Relaxed structures from a DFT study of the reaction Al(CH3)3(g) → Al(CH3)2* + CH3* (dissociative adsorption) at two neighbouring atoms of a step's edge (bare C and bare C) on otherwise H-covered 4H-SiC(0001) with bilayer steps

They can include metastable forms and reference structures, such as a clean host or a free molecule. Learned potentials proposed many of the starting structures, and made any amorphous part.

A slab (AlC83H71Si80), relaxed in r2SCAN+rVV10 with the first 96 atoms held:
235
Lattice="12.2996 0 0 0 21.3035 0 0 0 25" pbc="T T F"
H 0 1.775 6
H 3.075 1.775 6
H 6.15 1.775 6
H 9.225 1.775 6
H 1.537 4.438 6
H 4.612 4.438 6
H 7.687 4.438 6
H 10.762 4.438 6
H 0 7.101 6
H 3.075 7.101 6
H 6.15 7.101 6
H 9.225 7.101 6
H 1.537 9.764 6
H 4.612 9.764 6
H 7.687 9.764 6
H 10.762 9.764 6
H 0 12.427 6
H 3.075 12.427 6
H 6.15 12.427 6
H 9.225 12.427 6
H 1.537 15.09 6
H 4.612 15.09 6
H 7.687 15.09 6
H 10.762 15.09 6
H 0 17.753 6
H 3.075 17.753 6
H 6.15 17.753 6
H 9.225 17.753 6
H 1.537 20.416 6
H 4.612 20.416 6
H 7.687 20.416 6
H 10.762 20.416 6
C 0 1.775 7.08
C 3.075 1.775 7.08
C 6.15 1.775 7.08
C 9.225 1.775 7.08
C 1.537 4.438 7.08
C 4.612 4.438 7.08
C 7.687 4.438 7.08
C 10.762 4.438 7.08
C 0 7.101 7.08
C 3.075 7.101 7.08
C 6.15 7.101 7.08
C 9.225 7.101 7.08
C 1.537 9.764 7.08
C 4.612 9.764 7.08
C 7.687 9.764 7.08
C 10.762 9.764 7.08
C 0 12.427 7.08
C 3.075 12.427 7.08
C 6.15 12.427 7.08
C 9.225 12.427 7.08
C 1.537 15.09 7.08
C 4.612 15.09 7.08
C 7.687 15.09 7.08
C 10.762 15.09 7.08
C 0 17.753 7.08
C 3.075 17.753 7.08
C 6.15 17.753 7.08
C 9.225 17.753 7.08
C 1.537 20.416 7.08
C 4.612 20.416 7.08
C 7.687 20.416 7.08
C 10.762 20.416 7.08
Si 0 0 7.707
Si 3.075 0 7.707
Si 6.15 0 7.707
Si 9.225 0 7.707
Si 1.537 2.663 7.707
Si 4.612 2.663 7.707
Si 7.687 2.663 7.707
Si 10.762 2.663 7.707
Si 0 5.326 7.707
Si 3.075 5.326 7.707
Si 6.15 5.326 7.707
Si 9.225 5.326 7.707
Si 1.537 7.989 7.707
Si 4.612 7.989 7.707
Si 7.687 7.989 7.707
Si 10.762 7.989 7.707
Si 0 10.652 7.707
Si 3.075 10.652 7.707
Si 6.15 10.652 7.707
Si 9.225 10.652 7.707
Si 1.537 13.315 7.707
Si 4.612 13.315 7.707
Si 7.687 13.315 7.707
Si 10.762 13.315 7.707
Si 0 15.978 7.707
Si 3.075 15.978 7.707
Si 6.15 15.978 7.707
Si 9.225 15.978 7.707
Si 1.537 18.641 7.707
Si 4.612 18.641 7.707
Si 7.687 18.641 7.707
Si 10.762 18.641 7.707
C 0.001 0.006 9.546
C 3.075 0.006 9.546
C 6.15 0.006 9.546
C 9.225 0.006 9.546
C 4.613 2.648 9.578
C 7.688 2.649 9.578
C 10.763 2.649 9.578
C 1.539 2.651 9.579
C 0.002 5.298 9.601
C 3.078 5.3 9.601
C 6.15 5.295 9.597
C 9.227 5.297 9.602
C 1.54 7.969 9.601
C 4.616 7.986 9.617
C 7.689 7.96 9.594
C 10.764 7.969 9.604
C 0.002 10.645 9.608
C 3.08 10.642 9.611
C 6.149 10.648 9.614
C 9.228 10.645 9.606
C 1.531 13.323 9.588
C 4.606 13.323 9.587
C 7.683 13.32 9.603
C 10.758 13.32 9.597
C -0.001 15.994 9.601
C 3.073 15.995 9.6
C 6.149 15.994 9.6
C 9.223 15.994 9.601
C 1.537 18.676 9.649
C 4.612 18.676 9.65
C 7.687 18.676 9.65
C 10.762 18.676 9.649
Si 0.002 1.757 10.172
Si 3.076 1.756 10.172
Si 6.151 1.756 10.172
Si 9.226 1.756 10.172
Si 1.541 4.403 10.23
Si 4.613 4.4 10.228
Si 7.688 4.401 10.229
Si 10.765 4.4 10.23
Si 0.004 7.067 10.234
Si 3.081 7.072 10.234
Si 6.148 7.064 10.23
Si 9.228 7.066 10.237
Si 1.542 9.745 10.241
Si 7.691 9.749 10.229
Si 10.765 9.744 10.245
Si -0.001 12.428 10.205
Si 3.065 12.426 10.186
Si 6.138 12.43 10.189
Si 9.223 12.424 10.213
Si 1.536 15.099 10.213
Si 4.61 15.101 10.21
Si 7.686 15.103 10.217
Si 10.761 15.1 10.215
Si 0 17.771 10.245
Si 3.074 17.772 10.245
Si 6.149 17.772 10.245
Si 9.225 17.772 10.245
Si 4.618 9.768 10.308
Si 1.538 20.496 10.257
Si 4.613 20.497 10.257
Si 7.688 20.497 10.257
Si 10.763 20.497 10.257
H 9.221 12.447 11.704
H 0.005 12.466 11.697
H 3.054 12.458 11.664
H 6.08 12.471 11.691
H 1.539 15.086 11.704
H 4.613 15.087 11.702
H 7.684 15.096 11.708
H 10.761 15.093 11.706
H 0 17.736 11.737
H 3.075 17.735 11.737
H 6.149 17.735 11.737
H 9.225 17.735 11.736
C 0.003 1.587 12.048
C 3.076 1.585 12.048
C 6.151 1.587 12.048
C 9.227 1.586 12.048
C 1.542 4.297 12.118
C 4.612 4.288 12.116
C 7.692 4.29 12.117
C 10.768 4.291 12.118
C 0.007 6.994 12.122
C 3.083 7 12.118
C 6.149 6.966 12.109
C 9.237 6.984 12.127
C 7.694 9.477 12.05
C 1.549 9.638 12.113
C 10.774 9.641 12.122
C 4.637 9.716 12.209
Si 1.539 0.517 12.347
Si 4.614 0.519 12.347
Si 7.689 0.519 12.347
Si 10.765 0.519 12.347
H 1.545 10.657 12.526
H 10.777 10.655 12.544
Si 0.006 3.363 12.719
Si 3.076 3.361 12.719
Si 6.152 3.362 12.718
Si 9.229 3.362 12.719
Si 1.547 6.092 12.734
Si 4.611 6.08 12.728
Si 7.691 6.082 12.733
Si 10.774 6.081 12.738
Si 6.146 8.745 12.742
Si 0.014 8.772 12.748
Si 3.098 8.789 12.747
Si 9.242 8.774 12.759
Al 4.913 11.318 13.443
H 7.499 11.76 13.439
H 3.631 13.535 13.512
H 1.538 21.2 13.698
H 4.614 21.201 13.698
H 7.689 21.202 13.698
H 10.765 21.202 13.698
H 2.493 12.262 13.92
C 3.53 12.583 14.042
H 3.077 3.348 14.209
H 9.229 3.35 14.209
H 0.006 3.35 14.21
H 6.152 3.35 14.209
H 1.548 6.098 14.225
H 4.615 6.094 14.221
H 7.682 6.093 14.225
H 10.778 6.087 14.229
H 3.029 8.727 14.234
H 6.212 8.663 14.228
H 0.017 8.778 14.239
H 9.224 8.788 14.248
C 6.71 11.665 14.188
H 6.657 12.621 14.723
H 7.045 10.912 14.906
H 3.688 12.799 15.102
H 4.871 9.291 15.913
H 3.339 10.344 16.02
C 4.416 10.264 16.022
H 5.002 11.077 16.424

A slab (AlC83H71Si80), relaxed in r2SCAN+rVV10 with the first 96 atoms held:
235
Lattice="12.2996 0 0 0 21.3035 0 0 0 25" pbc="T T F"
H 0 1.775 6
H 3.075 1.775 6
H 6.15 1.775 6
H 9.225 1.775 6
H 1.537 4.438 6
H 4.612 4.438 6
H 7.687 4.438 6
H 10.762 4.438 6
H 0 7.101 6
H 3.075 7.101 6
H 6.15 7.101 6
H 9.225 7.101 6
H 1.537 9.764 6
H 4.612 9.764 6
H 7.687 9.764 6
H 10.762 9.764 6
H 0 12.427 6
H 3.075 12.427 6
H 6.15 12.427 6
H 9.225 12.427 6
H 1.537 15.09 6
H 4.612 15.09 6
H 7.687 15.09 6
H 10.762 15.09 6
H 0 17.753 6
H 3.075 17.753 6
H 6.15 17.753 6
H 9.225 17.753 6
H 1.537 20.416 6
H 4.612 20.416 6
H 7.687 20.416 6
H 10.762 20.416 6
C 0 1.775 7.08
C 3.075 1.775 7.08
C 6.15 1.775 7.08
C 9.225 1.775 7.08
C 1.537 4.438 7.08
C 4.612 4.438 7.08
C 7.687 4.438 7.08
C 10.762 4.438 7.08
C 0 7.101 7.08
C 3.075 7.101 7.08
C 6.15 7.101 7.08
C 9.225 7.101 7.08
C 1.537 9.764 7.08
C 4.612 9.764 7.08
C 7.687 9.764 7.08
C 10.762 9.764 7.08
C 0 12.427 7.08
C 3.075 12.427 7.08
C 6.15 12.427 7.08
C 9.225 12.427 7.08
C 1.537 15.09 7.08
C 4.612 15.09 7.08
C 7.687 15.09 7.08
C 10.762 15.09 7.08
C 0 17.753 7.08
C 3.075 17.753 7.08
C 6.15 17.753 7.08
C 9.225 17.753 7.08
C 1.537 20.416 7.08
C 4.612 20.416 7.08
C 7.687 20.416 7.08
C 10.762 20.416 7.08
Si 0 0 7.707
Si 3.075 0 7.707
Si 6.15 0 7.707
Si 9.225 0 7.707
Si 1.537 2.663 7.707
Si 4.612 2.663 7.707
Si 7.687 2.663 7.707
Si 10.762 2.663 7.707
Si 0 5.326 7.707
Si 3.075 5.326 7.707
Si 6.15 5.326 7.707
Si 9.225 5.326 7.707
Si 1.537 7.989 7.707
Si 4.612 7.989 7.707
Si 7.687 7.989 7.707
Si 10.762 7.989 7.707
Si 0 10.652 7.707
Si 3.075 10.652 7.707
Si 6.15 10.652 7.707
Si 9.225 10.652 7.707
Si 1.537 13.315 7.707
Si 4.612 13.315 7.707
Si 7.687 13.315 7.707
Si 10.762 13.315 7.707
Si 0 15.978 7.707
Si 3.075 15.978 7.707
Si 6.15 15.978 7.707
Si 9.225 15.978 7.707
Si 1.537 18.641 7.707
Si 4.612 18.641 7.707
Si 7.687 18.641 7.707
Si 10.762 18.641 7.707
C -0.001 0.006 9.546
C 3.074 0.006 9.546
C 6.149 0.006 9.546
C 9.225 0.006 9.546
C 1.536 2.649 9.578
C 4.612 2.649 9.578
C 7.687 2.648 9.578
C 10.761 2.65 9.579
C 3.073 5.297 9.602
C 6.15 5.295 9.597
C 9.222 5.3 9.6
C 12.298 5.298 9.601
C 1.536 7.969 9.604
C 4.611 7.96 9.594
C 7.684 7.986 9.616
C 10.76 7.969 9.601
C 3.071 10.645 9.606
C 6.151 10.648 9.614
C 9.22 10.642 9.611
C 12.298 10.645 9.608
C 1.541 13.32 9.597
C 4.616 13.321 9.602
C 7.693 13.324 9.587
C 10.768 13.323 9.588
C 0.001 15.994 9.601
C 3.076 15.994 9.601
C 6.151 15.994 9.6
C 9.226 15.995 9.6
C 1.538 18.676 9.649
C 4.613 18.676 9.65
C 7.688 18.676 9.65
C 10.763 18.676 9.649
Si 3.074 1.756 10.172
Si 6.149 1.756 10.172
Si 9.224 1.756 10.172
Si 12.298 1.757 10.172
Si 1.535 4.4 10.23
Si 4.611 4.401 10.229
Si 7.687 4.4 10.229
Si 10.759 4.403 10.23
Si 3.072 7.066 10.237
Si 6.152 7.064 10.23
Si 9.219 7.072 10.234
Si 12.296 7.067 10.234
Si 1.535 9.744 10.245
Si 4.609 9.75 10.229
Si 10.758 9.744 10.241
Si 0.001 12.428 10.205
Si 3.077 12.425 10.212
Si 6.162 12.43 10.19
Si 9.234 12.426 10.186
Si 1.539 15.1 10.215
Si 4.614 15.103 10.217
Si 7.69 15.101 10.21
Si 10.764 15.099 10.213
Si 0 17.771 10.245
Si 3.075 17.772 10.245
Si 6.15 17.772 10.245
Si 9.225 17.772 10.245
Si 7.682 9.768 10.309
Si 1.537 20.497 10.257
Si 4.612 20.496 10.257
Si 7.687 20.497 10.257
Si 10.762 20.496 10.257
H 3.079 12.447 11.704
H 6.217 12.473 11.691
H 9.243 12.458 11.664
H 12.294 12.465 11.698
H 1.539 15.093 11.706
H 4.615 15.096 11.708
H 7.687 15.087 11.701
H 10.76 15.086 11.704
H 0 17.736 11.737
H 3.075 17.735 11.736
H 6.151 17.735 11.736
H 9.225 17.734 11.737
C 3.073 1.586 12.048
C 6.148 1.586 12.048
C 9.224 1.585 12.048
C 12.297 1.587 12.048
C 4.607 9.475 12.05
C 1.532 4.291 12.118
C 4.608 4.29 12.117
C 7.688 4.288 12.116
C 10.758 4.296 12.118
C 3.063 6.983 12.127
C 6.151 6.966 12.109
C 9.218 6.999 12.118
C 12.293 6.994 12.122
C 1.526 9.641 12.122
C 10.751 9.638 12.113
C 7.665 9.715 12.208
Si 1.535 0.519 12.347
Si 4.611 0.519 12.347
Si 7.686 0.519 12.347
Si 10.761 0.517 12.346
H 1.525 10.655 12.545
H 10.753 10.655 12.527
Si 3.071 3.362 12.719
Si 6.148 3.362 12.718
Si 9.224 3.361 12.719
Si 12.294 3.363 12.719
Si 1.526 6.081 12.738
Si 4.609 6.081 12.733
Si 7.689 6.079 12.729
Si 10.753 6.092 12.733
Si 6.156 8.745 12.743
Si 9.203 8.787 12.747
Si 12.286 8.772 12.748
Si 3.058 8.774 12.759
H 4.814 11.728 13.432
Al 7.403 11.306 13.456
H 8.692 13.514 13.528
H 1.535 21.201 13.698
H 4.611 21.201 13.698
H 7.686 21.201 13.698
H 10.761 21.2 13.698
H 9.831 12.237 13.925
C 8.796 12.56 14.054
H 3.071 3.349 14.209
H 9.223 3.348 14.209
H 12.294 3.35 14.209
H 6.148 3.35 14.209
H 1.522 6.087 14.23
H 4.616 6.09 14.225
H 7.685 6.095 14.222
H 10.753 6.097 14.225
H 6.09 8.669 14.229
H 9.272 8.727 14.234
H 3.076 8.788 14.249
H 12.285 8.778 14.239
C 5.605 11.674 14.184
H 5.648 12.652 14.678
H 5.28 10.948 14.934
H 8.645 12.771 15.116
H 7.482 9.271 15.947
C 7.92 10.254 16.039
H 8.995 10.35 16.043
H 7.321 11.062 16.432

A slab (AlC83H71Si80), relaxed in r2SCAN+rVV10 with the first 96 atoms held:
235
Lattice="12.2996 0 0 0 21.3035 0 0 0 25" pbc="T T F"
H 0 1.775 6
H 3.075 1.775 6
H 6.15 1.775 6
H 9.225 1.775 6
H 1.537 4.438 6
H 4.612 4.438 6
H 7.687 4.438 6
H 10.762 4.438 6
H 0 7.101 6
H 3.075 7.101 6
H 6.15 7.101 6
H 9.225 7.101 6
H 1.537 9.764 6
H 4.612 9.764 6
H 7.687 9.764 6
H 10.762 9.764 6
H 0 12.427 6
H 3.075 12.427 6
H 6.15 12.427 6
H 9.225 12.427 6
H 1.537 15.09 6
H 4.612 15.09 6
H 7.687 15.09 6
H 10.762 15.09 6
H 0 17.753 6
H 3.075 17.753 6
H 6.15 17.753 6
H 9.225 17.753 6
H 1.537 20.416 6
H 4.612 20.416 6
H 7.687 20.416 6
H 10.762 20.416 6
C 0 1.775 7.08
C 3.075 1.775 7.08
C 6.15 1.775 7.08
C 9.225 1.775 7.08
C 1.537 4.438 7.08
C 4.612 4.438 7.08
C 7.687 4.438 7.08
C 10.762 4.438 7.08
C 0 7.101 7.08
C 3.075 7.101 7.08
C 6.15 7.101 7.08
C 9.225 7.101 7.08
C 1.537 9.764 7.08
C 4.612 9.764 7.08
C 7.687 9.764 7.08
C 10.762 9.764 7.08
C 0 12.427 7.08
C 3.075 12.427 7.08
C 6.15 12.427 7.08
C 9.225 12.427 7.08
C 1.537 15.09 7.08
C 4.612 15.09 7.08
C 7.687 15.09 7.08
C 10.762 15.09 7.08
C 0 17.753 7.08
C 3.075 17.753 7.08
C 6.15 17.753 7.08
C 9.225 17.753 7.08
C 1.537 20.416 7.08
C 4.612 20.416 7.08
C 7.687 20.416 7.08
C 10.762 20.416 7.08
Si 0 0 7.707
Si 3.075 0 7.707
Si 6.15 0 7.707
Si 9.225 0 7.707
Si 1.537 2.663 7.707
Si 4.612 2.663 7.707
Si 7.687 2.663 7.707
Si 10.762 2.663 7.707
Si 0 5.326 7.707
Si 3.075 5.326 7.707
Si 6.15 5.326 7.707
Si 9.225 5.326 7.707
Si 1.537 7.989 7.707
Si 4.612 7.989 7.707
Si 7.687 7.989 7.707
Si 10.762 7.989 7.707
Si 0 10.652 7.707
Si 3.075 10.652 7.707
Si 6.15 10.652 7.707
Si 9.225 10.652 7.707
Si 1.537 13.315 7.707
Si 4.612 13.315 7.707
Si 7.687 13.315 7.707
Si 10.762 13.315 7.707
Si 0 15.978 7.707
Si 3.075 15.978 7.707
Si 6.15 15.978 7.707
Si 9.225 15.978 7.707
Si 1.537 18.641 7.707
Si 4.612 18.641 7.707
Si 7.687 18.641 7.707
Si 10.762 18.641 7.707
C 0.001 0.006 9.546
C 3.075 0.006 9.546
C 6.15 0.006 9.546
C 9.225 0.006 9.546
C 4.613 2.648 9.578
C 7.688 2.649 9.578
C 10.763 2.649 9.578
C 1.539 2.65 9.579
C 0.002 5.298 9.601
C 3.078 5.3 9.6
C 6.15 5.295 9.597
C 9.227 5.297 9.602
C 1.539 7.969 9.601
C 4.616 7.986 9.617
C 7.689 7.96 9.594
C 10.764 7.969 9.604
C 0.002 10.645 9.608
C 3.08 10.642 9.611
C 6.149 10.648 9.615
C 9.228 10.645 9.606
C 1.531 13.323 9.588
C 4.606 13.323 9.587
C 7.683 13.321 9.602
C 10.759 13.32 9.597
C -0.001 15.994 9.601
C 3.073 15.995 9.6
C 6.149 15.994 9.6
C 9.224 15.994 9.601
C 1.537 18.676 9.649
C 4.612 18.676 9.65
C 7.687 18.676 9.65
C 10.762 18.676 9.649
Si 0.001 1.757 10.172
Si 3.075 1.756 10.172
Si 6.151 1.756 10.172
Si 9.226 1.756 10.172
Si 1.54 4.403 10.23
Si 4.613 4.4 10.228
Si 7.688 4.4 10.229
Si 10.764 4.4 10.23
Si 0.004 7.067 10.234
Si 3.081 7.072 10.234
Si 6.148 7.064 10.229
Si 9.227 7.066 10.237
Si 1.542 9.745 10.241
Si 7.69 9.749 10.228
Si 10.765 9.744 10.245
Si -0.001 12.428 10.205
Si 3.066 12.426 10.186
Si 6.138 12.431 10.189
Si 9.223 12.425 10.212
Si 1.536 15.099 10.213
Si 4.61 15.101 10.21
Si 7.686 15.103 10.217
Si 10.761 15.1 10.215
Si 0 17.771 10.245
Si 3.074 17.772 10.245
Si 6.149 17.772 10.245
Si 9.225 17.772 10.245
Si 4.618 9.769 10.31
Si 1.538 20.496 10.257
Si 4.613 20.496 10.257
Si 7.688 20.496 10.257
Si 10.763 20.497 10.257
H 9.22 12.447 11.704
H 0.006 12.465 11.697
H 3.053 12.456 11.663
H 6.084 12.472 11.69
H 1.539 15.085 11.704
H 4.613 15.088 11.701
H 7.685 15.095 11.708
H 10.761 15.093 11.706
H 0 17.736 11.737
H 3.075 17.735 11.737
H 6.149 17.735 11.736
H 9.225 17.735 11.736
C 0.003 1.587 12.048
C 3.075 1.585 12.048
C 6.151 1.586 12.048
C 9.227 1.586 12.048
C 7.693 9.475 12.05
C 1.542 4.296 12.118
C 4.612 4.288 12.116
C 7.691 4.29 12.117
C 10.767 4.291 12.118
C 0.007 6.994 12.122
C 3.082 6.999 12.118
C 6.149 6.965 12.108
C 9.236 6.983 12.127
C 1.549 9.638 12.113
C 10.773 9.641 12.122
C 4.635 9.715 12.212
Si 1.539 0.517 12.346
Si 4.613 0.519 12.347
Si 7.689 0.519 12.347
Si 10.765 0.519 12.347
H 1.548 10.656 12.527
H 10.774 10.655 12.545
Si 0.005 3.363 12.719
Si 3.076 3.361 12.719
Si 6.152 3.362 12.718
Si 9.229 3.362 12.719
Si 1.546 6.092 12.733
Si 4.61 6.079 12.728
Si 7.691 6.081 12.733
Si 10.774 6.081 12.738
Si 6.145 8.744 12.743
Si 0.013 8.772 12.748
Si 3.096 8.786 12.747
Si 9.242 8.774 12.759
H 7.481 11.769 13.434
Al 4.901 11.307 13.466
H 3.634 13.531 13.492
H 1.538 21.2 13.698
H 4.614 21.201 13.698
H 7.689 21.201 13.698
H 10.765 21.201 13.698
H 2.483 12.275 13.917
C 3.521 12.59 14.039
H 0.005 3.35 14.209
H 3.076 3.348 14.209
H 9.228 3.35 14.209
H 6.152 3.35 14.209
H 1.547 6.097 14.225
H 4.615 6.095 14.221
H 7.683 6.091 14.224
H 10.777 6.087 14.23
H 3.025 8.722 14.234
H 6.215 8.658 14.228
H 0.015 8.778 14.239
H 9.223 8.788 14.249
C 6.704 11.665 14.194
H 6.649 12.618 14.734
H 7.052 10.911 14.903
H 3.677 12.823 15.096
H 4.838 9.321 15.892
C 4.39 10.299 15.992
H 3.313 10.384 15.991
H 4.978 11.103 16.408
